Relaxed structures: Fm-3m La(111) on Fm-3m CaF2(111)

7 cells of La(111) on 7 of CaF2(111), with [1-32] along [2-31]; the film is strained by +3.3% and +3.3% in the plane and −2.6% along its normal. The learned potential PET-MAD placed the film on the substrate, for up to three pairs of terminations. DFT then relaxed up to 6 Å on each side of the interface, with the rest of the substrate held and the rest of the film rigid, and the same atoms of each slab alone.

The interface (Ca42F84La28), relaxed in r2SCAN+rVV10:
154
Lattice="-1.9187 9.9698 0 -7.6747 -6.6465 0 0 0 43.2" pbc="T T F"
F -5.752 -3.321 7.428
F -7.67 0.002 7.428
F -3.833 0.002 7.428
F -9.589 3.325 7.428
F -5.752 3.325 7.428
F -1.914 3.325 7.428
F -3.833 6.649 7.428
Ca -7.673 -2.217 8.237
Ca -3.835 -2.217 8.237
Ca -5.754 1.106 8.237
Ca -1.917 1.106 8.237
Ca -7.673 4.429 8.237
Ca -3.835 4.429 8.237
Ca -1.917 7.753 8.237
F -7.67 -4.431 9.028
F -5.752 -1.108 9.028
F -1.914 -1.108 9.028
F -7.67 2.216 9.028
F -3.833 2.216 9.028
F -5.752 5.539 9.028
F -1.914 5.539 9.028
F -7.674 -2.216 10.57
F -3.837 -2.216 10.57
F -5.756 1.107 10.57
F -1.918 1.107 10.57
F -7.674 4.431 10.57
F -3.837 4.43 10.57
F -1.918 7.754 10.57
Ca -7.678 -4.432 11.354
Ca -5.76 -1.108 11.354
Ca -1.922 -1.108 11.354
Ca -7.678 2.215 11.354
Ca -3.841 2.215 11.354
Ca -5.76 5.538 11.354
Ca -1.922 5.538 11.354
F -5.756 -3.325 12.142
F -7.675 -0.002 12.142
F -3.837 -0.002 12.142
F -5.756 3.322 12.142
F -1.919 3.322 12.142
F -3.837 6.645 12.142
F -1.919 9.968 12.142
F -7.675 -4.431 13.714
F -5.756 -1.108 13.714
F -1.919 -1.108 13.714
F -7.675 2.216 13.714
F -3.837 2.216 13.714
F -5.756 5.539 13.714
F -1.919 5.539 13.714
Ca -5.756 -3.323 14.497
Ca -7.675 0 14.497
Ca -3.837 0 14.497
Ca 0 0 14.497
Ca -5.756 3.323 14.497
Ca -1.919 3.323 14.497
Ca -3.837 6.646 14.497
F -7.675 -2.216 15.28
F -3.837 -2.216 15.28
F -5.756 1.108 15.28
F -1.919 1.108 15.28
F -7.675 4.431 15.28
F -3.837 4.431 15.28
F -1.919 7.754 15.28
F -5.756 -3.323 16.847
F -7.675 0 16.847
F -3.837 0 16.847
F 0 0 16.847
F -5.756 3.323 16.847
F -1.919 3.323 16.847
F -3.837 6.646 16.847
Ca -7.675 -2.216 17.63
Ca -3.837 -2.216 17.63
Ca -5.756 1.108 17.63
Ca -1.919 1.108 17.63
Ca -7.675 4.431 17.63
Ca -3.837 4.431 17.63
Ca -1.919 7.754 17.63
F -7.675 -4.431 18.413
F -5.756 -1.108 18.413
F -1.919 -1.108 18.413
F -7.675 2.216 18.413
F -3.837 2.216 18.413
F -5.756 5.539 18.413
F -1.919 5.539 18.413
F -7.676 -2.216 19.975
F -3.839 -2.216 19.977
F -5.756 1.109 19.976
F -1.92 1.106 19.976
F -7.676 4.431 19.977
F -3.838 4.432 19.975
F -1.918 7.753 19.975
Ca -7.68 -4.432 20.756
Ca -5.76 -1.107 20.754
Ca -1.919 -1.112 20.755
Ca -7.673 2.214 20.755
Ca -3.837 2.218 20.756
Ca -5.756 5.542 20.756
Ca -1.919 5.537 20.759
F -5.762 -3.322 21.538
F -7.676 -0.001 21.54
F -3.839 0 21.536
F -5.754 3.329 21.539
F -1.922 3.322 21.54
F -3.836 6.644 21.541
F -1.92 9.964 21.537
F -7.688 -4.435 23.092
F -5.76 -1.102 23.096
F -1.929 -1.122 23.094
F -7.664 2.213 23.091
F -3.834 2.219 23.096
F -1.92 5.532 23.096
F -5.757 5.552 23.096
Ca -5.782 -3.325 23.873
Ca -7.673 -0.001 23.888
Ca -3.839 -0.002 23.869
Ca -9.585 3.305 23.873
Ca -5.754 3.348 23.878
Ca -1.929 3.319 23.895
Ca -3.832 6.648 23.892
F -7.687 -2.217 24.681
F -3.873 -2.229 24.689
F -5.737 1.139 24.674
F -1.908 1.072 24.664
F -7.68 4.44 24.657
F -3.84 4.444 24.692
F -1.912 7.742 24.665
La -4.006 -2.203 27.208
La -1.861 0.922 27.192
La -5.666 1.241 27.182
La -7.776 4.392 27.244
La -7.752 -2.211 27.268
La -3.808 4.479 27.291
La -1.805 7.75 27.261
La -2.773 -2.035 30.148
La -2.432 1.867 30.122
La -6.411 -3.58 30.22
La -5.995 0.132 30.169
La -8.95 2.701 30.171
La -5.494 4.092 30.175
La -1.847 5.536 30.387
La -7.414 -1.439 33.266
La -3.851 -0.014 33.266
La -0.287 1.41 33.266
La -6.866 2.359 33.266
La -3.303 3.784 33.266
La -6.318 6.157 33.266
La -2.754 7.582 33.266
La -6.581 -3.503 35.963
La -3.018 -2.079 35.963
La -6.033 0.295 35.963
La -2.47 1.719 35.963
La -9.048 2.669 35.963
La -5.485 4.093 35.963
La -1.922 5.517 35.963

The strained slab of Fm-3m La(111) alone (La28), relaxed in r2SCAN+rVV10:
28
Lattice="-1.9187 9.9698 0 -7.6747 -6.6465 0 0 0 22.4" pbc="T T F"
La -6.574 -3.538 6.845
La -3.01 -2.109 6.839
La -6.029 0.265 6.843
La -2.465 1.687 6.844
La -9.042 2.635 6.848
La -5.481 4.059 6.843
La -1.912 5.487 6.84
La -5.182 -1.769 9.673
La -1.621 -0.346 9.678
La -8.198 0.601 9.678
La -4.64 2.029 9.678
La -1.073 3.456 9.678
La -7.651 4.402 9.68
La -4.088 5.826 9.675
La -7.901 -5.229 12.81
La -7.353 -1.431 12.81
La -3.79 -0.006 12.81
La -6.805 2.368 12.81
La -3.241 3.792 12.81
La -6.256 6.166 12.81
La -2.693 7.59 12.81
La -6.52 -3.495 15.506
La -2.957 -2.07 15.506
La -5.972 0.303 15.506
La -2.409 1.728 15.506
La -8.987 2.677 15.506
La -5.424 4.102 15.506
La -1.861 5.526 15.506
